Relaxed structures from a DFT study of these cases:
- an O vacancy near the interface of amorphous Al2O3 on amorphous InGaZnO4
- an O vacancy with added 2 H near the interface of amorphous Al2O3 on amorphous InGaZnO4

They can include metastable forms and reference structures, such as a clean host or a free molecule. Learned potentials proposed many of the starting structures, and made any amorphous part.

A periodic cell (Al52Ga20H2In20O157Zn20), relaxed in r2SCAN:
271
Lattice="11 0 0 0 11 0 0 0 25.6374" pbc="T T T"
Ga 8.523 4.049 0.209
O 7.643 9.495 0.158
O 0.15 9.876 0.31
In 2.681 3.959 0.471
O 5.823 7.178 0.576
Zn 3.578 0.466 0.785
O 1.448 7.799 0.837
Zn 7.186 0.242 0.953
O 9.178 5.58 1.034
In 3.717 7.565 1.027
O 5.748 3.207 1.132
Ga 5.754 5.275 1.075
O 3.891 5.452 1.232
In 9.372 9.053 1.156
In 0.188 6.184 1.281
O 9.15 2.86 1.451
O 3.003 2.158 1.585
Zn 0.071 2.905 1.572
O 3.26 9.732 1.601
O 0.313 0.99 1.695
Zn 1.407 9.514 1.957
O 1.101 4.433 2.098
O 5.632 0.283 2.194
O 8.713 10.688 2.395
Ga 5.766 2.093 2.539
O 9.662 7.589 2.604
O 6.472 5.522 2.819
Zn 8.509 5.865 2.951
Ga 10.33 0.326 3.093
O 4.379 7.697 3.053
Ga 2.831 2.029 3.418
Zn 8.842 2.914 3.402
O 1.075 6.732 3.48
O 0.337 9.747 3.523
In 4.291 9.875 3.487
O 7.222 1.982 3.637
O 4.588 2.678 3.864
Ga 1.398 4.867 3.931
Zn 5.053 4.707 3.979
Ga 10.753 7.963 4.048
O 2.88 0.339 4.071
O 9.394 4.552 4.193
Zn 2.931 7.106 4.221
In 7.428 10.94 4.242
O 1.596 3.001 4.314
In 6.097 7.335 4.328
O 10.052 1.508 4.45
O 6.071 9.41 4.418
O 3.235 5.189 4.516
O 7.99 6.886 5.025
Zn 1.62 10.203 5.046
O 2.956 8.813 5.084
Ga 5.614 2.434 5.545
O 6.21 4.185 5.49
O 8.848 10.062 5.497
Zn 0.074 3.026 5.617
O 0.864 4.978 5.807
O 10.73 8.112 5.825
O 6.541 0.932 5.926
In 8.333 4.944 5.962
O 5.054 6.818 6.113
In 2.765 4.114 6.411
In 9.802 0.601 6.512
O 4.052 2.351 6.584
In 8.702 8.242 6.655
O 0.862 10.776 6.739
Zn 0.308 6.512 6.828
In 3.863 8.288 6.941
O 9.649 2.721 6.973
Zn 2.643 0.959 7.119
O 1.423 2.602 7.15
O 4.121 10.402 7.309
Zn 5.658 5.427 7.39
O 9.432 6.277 7.414
O 1.764 7.67 7.631
In 6.306 10.846 7.679
O 7.393 4.467 7.789
O 7.019 8.842 7.804
Ga 0.804 9.282 7.879
O 8.391 0.452 8.113
O 3.997 4.532 8.05
In 8.033 2.581 8.496
O 6.016 1.891 8.622
Ga 4.35 2.724 8.563
O 10.09 9.027 8.582
In 0.199 3.092 8.79
Zn 8.504 5.53 9.032
O 3.252 1.195 9.096
O 4.175 8.331 9.063
Ga 3.825 10.228 9.217
O 5.92 6.12 9.293
O 1.916 9.768 9.353
O 10.868 1.142 9.503
Zn 2.247 7.607 9.603
O 9.397 3.825 9.652
In 6.291 8.163 9.659
O 5.614 10.429 9.878
O 1.686 3.875 10.01
In 9.28 10.929 9.97
Zn 1.563 0.535 10.076
Ga 9.979 7.893 10.112
O 8.305 7.071 10.242
Ga 4.674 5.272 10.324
O 4.519 3.401 10.4
O 0.479 6.91 10.374
Zn 6.051 1.331 10.559
O 8.004 1.532 10.574
O 3.183 6.38 10.776
Ga 2.858 2.971 11.203
O 9.764 9.37 11.273
In 1.19 5.297 11.578
O 2.145 1.357 11.686
In 9.182 2.854 11.677
O 3.376 9.324 11.819
Zn 7.518 6.256 11.95
O 5.42 5.902 12.027
Ga 4.212 7.486 11.968
O 5.886 8.462 11.971
O 5.154 1.227 12.252
O 10.969 3.614 12.255
Zn 5.027 10.316 12.273
O 8.102 4.51 12.405
O 2.802 4.184 12.566
O 10.073 1.057 12.748
Ga 0.899 1.239 13.011
Ga 9.786 8.93 13.057
O 8.302 7.726 13.232
Ga 2.289 9.111 13.304
Zn 4.328 4.881 13.407
O 0.547 8.27 13.388
O 3.255 7.333 13.515
O 0.558 5.578 13.614
Ga 5.866 2.025 13.7
O 7.715 2.154 13.773
Ga 6.678 8.421 13.75
O 1.5 10.727 13.901
Al 0.065 3.947 14.04
Al 7.731 4.012 14.048
O 5.832 3.836 14.074
O 6.254 10.173 14.062
O 0.95 2.437 14.364
O 9.481 9.946 14.548
Al 0.664 6.963 14.589
In 9.284 1.093 14.751
O 9.431 3.714 14.827
O 7.471 5.532 15.038
O 3.082 9.21 15.131
O 5.746 7.563 15.231
Al 3.628 7.477 15.317
O 5.303 1.424 15.405
O 4.101 5.666 15.375
O 10.22 7.232 15.543
Al 1.893 10.415 15.627
O 1.953 6.754 15.736
Al 6.198 10.911 15.655
Al 5.818 5.622 15.796
O 3.058 3.377 15.881
O 0.645 4.248 16.03
Al 8.676 6.471 15.975
Al 9.822 8.957 15.966
Al 1.405 2.493 16.097
Al 2.403 5.024 16.087
O 7.838 0.318 16.221
O 2.22 0.949 16.339
O 8.207 8.214 16.349
Al 4.596 2.74 16.434
O 0.424 9.648 16.401
O 10.554 1.892 16.579
Al 9.857 3.614 16.657
O 5.757 4.067 16.818
O 5.555 9.722 16.792
Al 6.526 8.172 16.904
O 8.987 5.172 17.149
O 8.118 2.832 17.254
O 3.943 7.641 17.28
O 6.669 6.335 17.382
Al 7.334 4.36 17.601
Al 7.902 1.173 17.762
Al 4.182 9.294 17.797
O 2.697 10.108 17.762
O 4.271 1.888 17.942
O 2.37 5.217 17.872
O 1.554 2.571 18.08
Al 0.95 9.546 18.11
Al 2.611 1.01 18.158
Al 2.726 6.858 18.316
O 6.492 0.524 18.641
Al 10.881 1.803 18.577
O 10.37 3.606 18.566
O 1.303 7.851 18.554
O 6.795 8.463 18.695
O 10.206 9.098 18.687
O 0.85 0.208 18.827
O 9.307 0.864 18.786
Al 1.218 4.224 18.824
Al 7.266 6.762 19.117
O 9.019 6.764 19.331
O 7.549 4.689 19.352
Al 9.461 4.979 19.447
Al 10.702 7.461 19.407
Al 5.098 1.468 19.46
O 0.248 5.639 19.612
O 4.585 9.326 19.582
Al 6.408 9.947 19.737
Al 9.495 10.361 19.679
O 3.326 0.837 19.924
O 3.561 6.683 19.87
O 6.033 6.35 20.339
O 0.489 1.97 20.432
O 6.003 2.768 20.423
O 2.168 4.064 20.367
O 7.998 10.182 20.503
Al 4.901 7.732 20.645
Al 1.004 0.246 20.693
Al 6.185 4.593 20.782
O 2.031 9.741 20.841
O 5.584 0.306 20.886
Al 3.748 10.373 20.949
Al 3.066 5.439 21.02
O 0.046 7.637 21.126
O 10.444 10.493 21.104
O 9.584 4.785 21.246
O 6.242 8.726 21.395
Al 1.447 2.917 21.517
Al 0.16 5.781 21.643
Al 6.562 1.616 21.742
O 4.471 4.55 21.654
Al 1.667 8.193 21.789
O 3.686 8.285 21.912
O 1.908 6.327 22.003
Al 7.601 9.549 22.093
O 8.246 2.144 22.295
Al 8.726 3.863 22.448
O 7.15 4.706 22.351
O 1.047 0.537 22.521
O 2.784 2.384 22.614
O 0.594 4.024 22.56
Al 10.658 10.298 22.845
O 3.875 10.842 22.753
Al 4.23 3.337 22.922
O 9.105 9.133 22.94
O 7.068 0.046 23.032
O 5.644 2.286 23.111
O 10.46 6.332 23.336
O 0.833 8.95 23.346
Al 2.51 0.766 23.378
O 5.114 6.45 23.53
Al 4.332 7.965 23.509
Al 6.635 5.726 23.712
Al 5.359 10.836 23.741
Al 8.369 1.159 23.826
Al 9.375 7.636 23.796
H 0.162 6.138 24.011
O 9.383 3.798 24.137
O 7.702 7.135 24.063
O 5.582 9.12 24.102
O 9.956 0.44 24.164
Al 0.19 3.819 24.24
O 4.178 3.546 24.658
O 3.13 8.28 24.706
O 2.034 0.054 24.947
Al 1.549 9.029 24.99
O 4.972 0.818 25.133
Al 5.706 2.514 25.067
O 6.845 4.664 25.149
Al 6.684 8.208 25.136
O 7.435 1.735 25.193
O 0.701 2.435 25.185
O 0.983 5.099 25.159
H 9.891 7.819 25.338
Al 0.351 0.676 25.519

A periodic cell (Al52Ga20H2In20O157Zn20, charge +4), relaxed in r2SCAN:
271
Lattice="11 0 0 0 11 0 0 0 25.6374" pbc="T T T"
O 0.422 7.524 0.06
Zn 1.631 9.154 0.13
Ga 8.394 3.668 0.155
Al 0.672 0.813 0.258
O 0 10.186 0.284
O 7.681 9.23 0.487
In 2.7 3.807 0.574
Zn 3.72 0.275 0.747
O 5.809 7.013 0.657
O 9.141 5.235 1.034
Ga 5.757 5.107 1.13
O 5.828 3.106 1.166
In 3.826 7.391 1.169
In 9.62 9.028 1.194
O 3.165 9.375 1.335
O 3.879 5.318 1.409
In 0.02 6.048 1.435
O 9.046 2.598 1.531
O 3.131 2.017 1.584
Zn 10.867 2.923 1.796
O 0.58 1.119 2.025
Zn 6.956 10.164 2.013
O 5.273 0.128 2.068
O 1.091 4.354 2.087
Ga 5.649 1.903 2.488
O 9.687 7.42 2.569
O 8.849 10.44 2.66
O 6.446 5.478 2.886
Zn 8.448 5.63 2.868
Ga 10.496 0.201 3.18
O 4.44 7.658 3.166
Ga 2.77 1.863 3.38
Zn 8.666 2.703 3.439
O 1.175 6.649 3.38
O 0.4 9.614 3.501
In 4.218 9.763 3.483
O 7.05 1.708 3.664
O 4.548 2.562 3.852
Ga 1.429 4.772 3.93
O 6.381 9.449 3.893
Zn 5.06 4.583 4.021
Ga 10.851 7.898 3.97
O 2.908 0.223 4.137
O 9.261 4.377 4.17
O 1.591 2.886 4.304
Zn 2.997 7.002 4.349
In 6.216 7.344 4.309
O 9.893 1.373 4.464
O 3.239 5.09 4.537
In 7.816 10.954 4.621
Zn 1.595 10.012 4.981
O 8.034 6.867 5.098
O 3.053 8.724 5.16
Ga 5.64 2.249 5.481
O 6.232 4.018 5.49
Zn 0.004 2.704 5.581
O 0.814 4.807 5.75
O 10.824 7.939 5.757
In 8.314 4.899 5.94
O 9.038 10.048 5.964
O 6.619 0.834 6.09
O 5.142 6.752 6.059
In 2.718 3.878 6.314
O 4.065 2.17 6.529
Zn 0.38 6.365 6.77
In 8.83 8.114 6.756
O 1.041 10.596 6.763
In 3.994 8.176 7.008
Zn 2.74 0.759 7.078
O 1.401 2.418 7.12
O 9.681 2.482 7.109
In 10.018 0.351 7.251
Zn 5.643 5.29 7.36
O 9.509 6.136 7.395
O 4.239 10.264 7.385
O 1.899 7.468 7.607
O 7.43 4.424 7.772
O 7.028 8.723 7.795
Ga 0.959 9.064 7.826
O 3.957 4.412 7.907
In 6.384 10.768 7.86
O 10.221 8.853 8.432
In 8.009 2.545 8.534
Ga 4.325 2.647 8.485
O 8.349 0.341 8.56
O 6 1.866 8.624
In 0.221 3.043 8.754
Zn 8.537 5.5 9.018
O 3.274 1.102 9.065
O 4.241 8.223 9.133
O 10.862 0.966 9.284
O 5.916 6.007 9.272
O 1.967 9.637 9.342
Ga 3.868 10.117 9.296
O 9.451 3.825 9.637
Zn 2.268 7.496 9.611
In 6.341 8.05 9.65
Zn 1.58 0.448 9.959
O 1.648 3.876 9.988
O 5.633 10.399 9.975
Ga 10.003 7.929 10.059
O 8.327 7.069 10.199
O 4.495 3.363 10.344
Ga 4.705 5.228 10.383
O 0.472 6.909 10.381
In 9.274 0.249 10.523
Zn 5.932 1.474 10.565
O 7.863 1.821 10.695
O 3.185 6.317 10.817
Ga 2.84 2.968 11.151
O 9.734 9.364 11.238
O 2.069 1.367 11.554
In 1.21 5.307 11.588
In 9.124 3.122 11.689
O 3.447 9.339 11.759
Zn 7.497 6.405 11.98
Ga 4.23 7.478 11.976
O 5.946 8.406 11.994
O 5.408 5.884 12.051
Zn 5.13 10.315 12.188
O 5.152 1.238 12.281
O 10.976 3.639 12.306
O 10.046 1.043 12.411
O 8.11 4.707 12.496
O 2.796 4.119 12.57
Ga 0.843 1.295 12.881
Ga 9.823 8.941 13.027
Ga 2.323 9.18 13.234
O 8.332 7.783 13.277
O 0.58 8.328 13.348
Zn 4.316 4.836 13.434
O 3.241 7.406 13.507
O 0.602 5.631 13.612
Ga 5.964 2.035 13.67
O 7.828 2.259 13.756
Ga 6.707 8.488 13.79
O 1.501 10.803 13.784
O 5.852 3.834 14.082
Al 0.028 4.034 14.084
Al 7.711 4.126 14.107
O 6.329 10.248 14.056
O 0.589 2.31 14.39
O 9.52 10.073 14.452
Al 0.703 7.037 14.566
In 9.383 1.197 14.725
O 9.401 3.911 14.892
O 7.434 5.628 15.11
O 3.059 9.296 15.1
Al 3.617 7.569 15.302
O 5.732 7.666 15.258
O 5.378 1.498 15.382
O 4.099 5.745 15.357
O 10.238 7.34 15.492
Al 1.861 10.513 15.515
Al 6.269 10.997 15.652
O 3.038 3.43 15.773
O 1.959 6.826 15.758
Al 5.79 5.786 15.856
Al 8.709 6.569 15.945
Al 9.813 9.073 15.879
O 0.672 4.306 15.961
Al 1.355 2.56 16.064
Al 2.425 5.089 16.068
O 7.92 0.428 16.21
O 2.176 1.028 16.272
Al 4.625 2.848 16.324
O 8.22 8.318 16.308
O 0.397 9.775 16.336
O 10.521 2.017 16.651
Al 9.821 3.735 16.695
O 5.727 4.2 16.831
O 5.579 9.832 16.794
Al 6.555 8.295 16.913
O 9.012 5.344 17.223
O 8.114 2.999 17.286
O 3.945 7.735 17.302
O 6.652 6.474 17.426
Al 7.301 4.526 17.61
Al 7.968 1.313 17.741
O 4.27 1.979 17.827
Al 4.185 9.405 17.773
O 2.707 10.224 17.756
O 2.396 5.282 17.885
Al 0.936 9.663 18.027
Al 2.627 1.12 18.061
O 1.584 2.686 18.055
Al 2.682 6.96 18.279
O 1.258 7.956 18.443
O 6.525 0.688 18.591
Al 10.89 1.923 18.566
O 10.403 3.746 18.565
O 6.85 8.626 18.694
O 10.223 9.252 18.731
O 0.859 0.314 18.755
O 9.319 1.016 18.844
Al 1.214 4.311 18.813
Al 7.264 6.925 19.141
Al 5.128 1.68 19.334
Al 10.708 7.586 19.337
O 7.538 4.887 19.365
Al 9.44 5.123 19.402
O 9.022 6.923 19.451
O 0.248 5.789 19.598
O 4.612 9.495 19.573
Al 6.449 10.131 19.657
Al 9.551 10.526 19.743
O 3.305 1.072 19.884
O 3.339 6.905 19.964
O 5.944 3.002 20.302
O 5.945 6.542 20.3
O 0.551 2.059 20.372
Al 1.161 0.36 20.543
O 8.018 10.291 20.507
O 1.909 4.298 20.576
Al 6.167 4.794 20.744
Al 4.838 7.911 20.674
O 5.605 0.539 20.82
O 2.228 9.918 20.785
Al 3.895 10.688 20.882
O 0.242 7.877 21.018
Al 3.031 5.613 21.125
O 9.675 4.717 21.188
O 10.591 10.619 21.155
Al 0.382 5.257 21.465
O 6.09 8.93 21.461
Al 6.467 1.913 21.645
Al 1.522 2.748 21.636
O 4.447 4.724 21.602
Al 1.876 8.434 21.671
Al 7.542 9.627 22.042
O 3.636 8.162 22.076
O 8.175 2.188 22.161
O 7.206 4.834 22.281
O 1.799 6.295 22.313
O 1.371 0.859 22.412
Al 8.723 3.876 22.398
Al 10.38 8.142 22.493
O 0.569 3.83 22.635
O 2.979 2.568 22.655
O 8.808 8.699 22.742
O 3.983 10.85 22.711
Al 0.018 10.805 22.867
Al 4.3 3.637 23.003
O 5.69 2.576 23.061
O 0.758 9.114 23.114
O 7.059 10.952 23.171
O 10.578 6.557 23.337
Al 2.827 0.96 23.465
O 5.118 6.297 23.578
H 8.159 7.689 23.553
Al 8.302 1.194 23.708
Al 4.253 7.752 23.667
Al 6.682 5.668 23.764
Al 5.393 10.683 23.798
O 9.902 0.601 23.878
H 9.846 6.303 23.925
O 9.393 3.972 24.086
O 7.687 7.083 24.227
Al 0.152 3.78 24.309
Al 1.296 6.655 24.29
O 5.382 8.989 24.379
O 2.829 7.548 24.716
O 4.202 3.639 24.753
O 2.163 0.348 24.985
O 4.939 0.905 24.954
O 7.528 2.1 24.966
Al 5.755 2.571 25.01
O 1.205 5.042 25.023
O 6.794 4.621 25.181
Al 6.672 8.108 25.302
O 0.619 2.53 25.415

A periodic cell (Al52Ga20H2In20O157Zn20, charge +4), relaxed in r2SCAN:
271
Lattice="11 0 0 0 11 0 0 0 25.6374" pbc="T T T"
Ga 8.4 3.765 0.112
O 10.91 10.173 0.106
O 7.665 9.269 0.392
In 2.767 3.785 0.631
O 0.474 7.835 0.553
O 5.934 7.083 0.682
Zn 3.617 0.369 0.756
O 9.072 5.353 0.999
Ga 5.78 5.182 1.097
O 5.713 3.166 1.179
In 3.948 7.501 1.162
In 9.486 8.88 1.195
O 3.907 5.384 1.36
In 10.988 5.996 1.418
O 9.127 2.726 1.485
Zn 1.357 9.48 1.469
O 3.215 9.506 1.57
O 0.381 1.008 1.677
O 3.078 2.033 1.708
Zn 10.979 2.914 1.727
Zn 6.892 10.171 1.92
O 5.269 0.173 2.138
O 1.148 4.379 2.067
Ga 5.7 1.935 2.489
O 8.832 10.382 2.588
O 9.614 7.372 2.656
O 6.449 5.494 2.896
Zn 8.43 5.633 2.867
Ga 10.424 0.245 3.03
O 4.469 7.676 3.184
O 0.437 9.602 3.277
Zn 8.733 2.76 3.39
O 1.178 6.652 3.384
Ga 2.853 1.906 3.512
O 7.154 1.729 3.586
In 4.25 9.816 3.561
O 4.617 2.564 3.904
Ga 1.442 4.783 3.932
O 6.406 9.454 3.881
Zn 5.092 4.599 4.024
Ga 10.843 7.861 3.95
O 2.858 0.242 4.229
O 9.301 4.417 4.171
O 1.53 2.896 4.263
Zn 3.032 6.992 4.327
In 6.241 7.353 4.307
O 9.943 1.369 4.373
O 3.258 5.071 4.532
In 7.803 10.972 4.575
Zn 1.536 9.975 4.981
O 3.023 8.723 5.139
O 8.035 6.893 5.154
O 6.262 4.053 5.513
Ga 5.643 2.303 5.551
Zn 0.026 2.689 5.576
O 10.871 8.054 5.717
O 0.853 4.871 5.76
In 8.357 4.92 5.949
O 9.03 10.085 5.932
O 6.594 0.838 6.047
O 5.129 6.77 6.047
In 2.723 3.972 6.382
O 4.052 2.236 6.548
Zn 0.405 6.445 6.752
In 8.832 8.158 6.763
O 1.031 10.622 6.75
Zn 2.746 0.788 7.049
In 3.991 8.2 6.995
O 1.413 2.461 7.112
O 9.684 2.489 7.068
In 10.011 0.362 7.249
Zn 5.68 5.336 7.366
O 9.554 6.188 7.382
O 4.235 10.29 7.356
O 1.902 7.517 7.607
O 7.473 4.459 7.781
O 7.036 8.751 7.8
In 6.389 10.791 7.843
Ga 0.971 9.115 7.856
O 3.992 4.458 7.95
O 10.227 8.887 8.438
In 8.026 2.57 8.541
Ga 4.33 2.67 8.511
O 8.352 0.362 8.55
O 6.013 1.893 8.603
In 0.24 3.055 8.759
O 3.278 1.119 9.046
Zn 8.592 5.529 9.017
O 4.247 8.252 9.113
O 10.869 0.979 9.272
O 5.934 6.039 9.267
Ga 3.879 10.145 9.28
O 1.979 9.671 9.354
O 9.476 3.834 9.632
Zn 2.289 7.517 9.615
In 6.349 8.08 9.663
O 5.643 10.425 9.946
Zn 1.591 0.482 9.963
O 1.673 3.89 9.984
Ga 10.021 7.951 10.076
O 8.35 7.084 10.194
O 4.509 3.367 10.357
Ga 4.721 5.237 10.364
O 0.492 6.925 10.372
In 9.285 0.252 10.523
Zn 5.95 1.462 10.563
O 7.878 1.832 10.681
O 3.204 6.323 10.8
Ga 2.849 2.986 11.171
O 9.746 9.375 11.259
O 2.087 1.379 11.558
In 1.218 5.322 11.596
In 9.147 3.11 11.7
O 3.454 9.329 11.753
O 5.433 5.886 12.032
Zn 7.518 6.396 11.975
Ga 4.251 7.476 11.966
O 5.96 8.416 11.97
Zn 5.111 10.315 12.233
O 5.162 1.235 12.277
O 0.005 3.624 12.295
O 10.051 1.035 12.408
O 8.138 4.701 12.492
O 2.805 4.146 12.575
Ga 0.85 1.279 12.881
Ga 9.825 8.95 13.06
Ga 2.323 9.146 13.223
O 8.337 7.782 13.269
O 0.575 8.306 13.348
Zn 4.338 4.851 13.428
O 3.258 7.376 13.487
O 0.577 5.622 13.61
Ga 5.961 2.03 13.68
O 7.829 2.233 13.752
Ga 6.71 8.468 13.791
O 1.502 10.777 13.759
O 5.872 3.834 14.049
Al 0.049 4.008 14.085
Al 7.726 4.107 14.099
O 6.299 10.222 14.052
O 0.646 2.303 14.378
O 9.528 10.052 14.509
Al 0.683 7.022 14.576
In 9.364 1.176 14.765
O 9.412 3.863 14.879
O 7.449 5.597 15.115
O 3.081 9.28 15.06
O 5.74 7.636 15.244
O 4.101 5.722 15.343
Al 3.627 7.553 15.293
O 5.359 1.477 15.381
O 10.236 7.317 15.527
Al 1.88 10.488 15.486
O 1.966 6.812 15.729
Al 6.232 10.962 15.654
O 3.042 3.404 15.789
Al 5.793 5.75 15.845
O 0.675 4.273 15.952
Al 2.422 5.07 16.046
Al 8.705 6.544 15.974
Al 9.827 9.049 15.957
Al 1.375 2.517 16.065
O 7.873 0.398 16.215
O 2.207 0.981 16.274
O 8.212 8.287 16.322
O 0.453 9.729 16.319
Al 4.606 2.802 16.362
O 10.524 1.962 16.615
Al 9.827 3.685 16.684
O 5.718 4.158 16.812
O 5.579 9.794 16.809
Al 6.551 8.257 16.928
O 9.012 5.292 17.229
O 8.105 2.951 17.265
O 3.952 7.717 17.27
O 6.645 6.43 17.419
Al 7.288 4.474 17.593
Al 7.913 1.274 17.746
O 2.362 5.281 17.846
Al 4.222 9.355 17.838
O 2.744 10.172 17.782
O 4.276 1.928 17.865
O 1.575 2.62 18.037
Al 0.975 9.62 18.015
Al 2.631 1.054 18.084
Al 2.707 6.941 18.266
O 10.421 3.691 18.53
O 1.27 7.921 18.483
Al 10.902 1.858 18.569
O 10.173 9.187 18.571
O 6.522 0.607 18.656
O 6.83 8.56 18.719
O 0.882 0.258 18.772
O 9.305 0.968 18.785
Al 1.216 4.274 18.77
Al 7.247 6.849 19.155
O 7.505 4.814 19.341
Al 10.679 7.561 19.331
Al 5.111 1.578 19.384
Al 9.419 5.042 19.37
O 9 6.86 19.458
O 0.202 5.76 19.639
O 4.632 9.411 19.649
Al 9.489 10.44 19.613
Al 6.452 10.034 19.764
O 3.328 0.952 19.904
O 3.47 6.85 19.884
O 5.942 2.9 20.35
O 2.09 4.163 20.35
O 0.573 1.992 20.427
O 5.989 6.461 20.361
O 8.046 10.195 20.55
Al 1.154 0.272 20.605
Al 4.898 7.829 20.738
Al 6.15 4.703 20.767
O 5.604 0.43 20.894
O 2.205 9.8 20.874
Al 3.867 10.575 20.95
Al 3.031 5.527 20.968
O 0.132 8.056 20.982
O 10.508 10.684 20.981
O 9.636 4.488 21.089
Al 1.522 2.935 21.499
Al 0.151 5.455 21.529
O 6.217 8.842 21.513
O 4.412 4.646 21.616
Al 6.447 1.811 21.695
Al 1.887 8.195 21.669
O 1.752 6.329 21.909
O 3.686 8.101 22.091
O 8.162 2.078 22.237
Al 7.636 9.602 22.168
O 7.185 4.731 22.283
Al 8.692 3.79 22.367
O 1.141 0.51 22.531
Al 10.373 8.14 22.529
O 2.848 2.415 22.559
O 0.663 4.025 22.587
Al 10.477 10.956 22.684
O 10.107 6.443 22.829
O 3.938 10.825 22.787
Al 4.203 3.486 22.949
O 9.306 9.461 22.899
O 5.625 2.463 23.092
H 9.252 6.314 23.294
O 7.062 10.934 23.271
Al 2.615 0.832 23.402
O 0.907 8.429 23.385
O 5.137 6.272 23.601
Al 6.735 5.722 23.712
Al 4.289 7.726 23.693
Al 8.218 1.237 23.86
Al 5.356 10.684 23.875
O 9.382 3.965 24.035
O 7.735 7.153 23.989
O 9.951 0.897 24.086
Al 0.154 4.101 24.25
O 5.397 8.981 24.382
O 4.098 3.554 24.701
Al 1.315 7.246 24.682
O 3.007 7.57 24.901
O 2.09 0.532 25.028
Al 5.686 2.569 25.044
O 0.885 5.54 24.998
H 0.169 9.62 24.988
O 5.019 0.857 25.107
O 7.469 2.161 25.075
Al 6.771 8.057 25.137
O 6.782 4.657 25.162
O 0.709 2.83 25.341
Al 0.421 0.999 25.484
